Relaxed crystal structures

YNbN2 (P63/mmc), relaxed in r2SCANh:
{"group": "P6_3/mmc", "cell": {"a": 3.181, "c": 11.039}, "sites": [["Y", "2a", 0, 0, 0], ["Nb", "2c", "1/3", "2/3", 0.25], ["N", "4f", "1/3", "2/3", 0.632]]}

La7Tl3N2 (Cmmm), relaxed in r2SCAN:
{"group": "Cmmm", "cell": {"a": 5.185, "b": 25.452, "c": 5.049}, "sites": [["La", "2a", 0, 0, 0], ["La", "4i", 0, 0.2002, 0], ["La", "4i", 0, 0.398, 0], ["La", "4j", 0, 0.0965, 0.5], ["Tl", "2c", 0.5, 0, 0.5], ["Tl", "4j", 0, 0.3057, 0.5], ["N", "4i", 0, 0.1029, 0]]}

Th3Sn2N2 (C2/m), relaxed in r2SCAN:
{"group": "C2/m", "cell": {"a": 12.813, "b": 4.126, "c": 7.451, "beta": 117.47}, "sites": [["Th", "2a", 0, 0, 0], ["Th", "4i", 0.2065, 0, 0.7705], ["Sn", "4i", 0.4537, 0, 0.6416], ["N", "4i", 0.1996, 0, 0.0806]]}
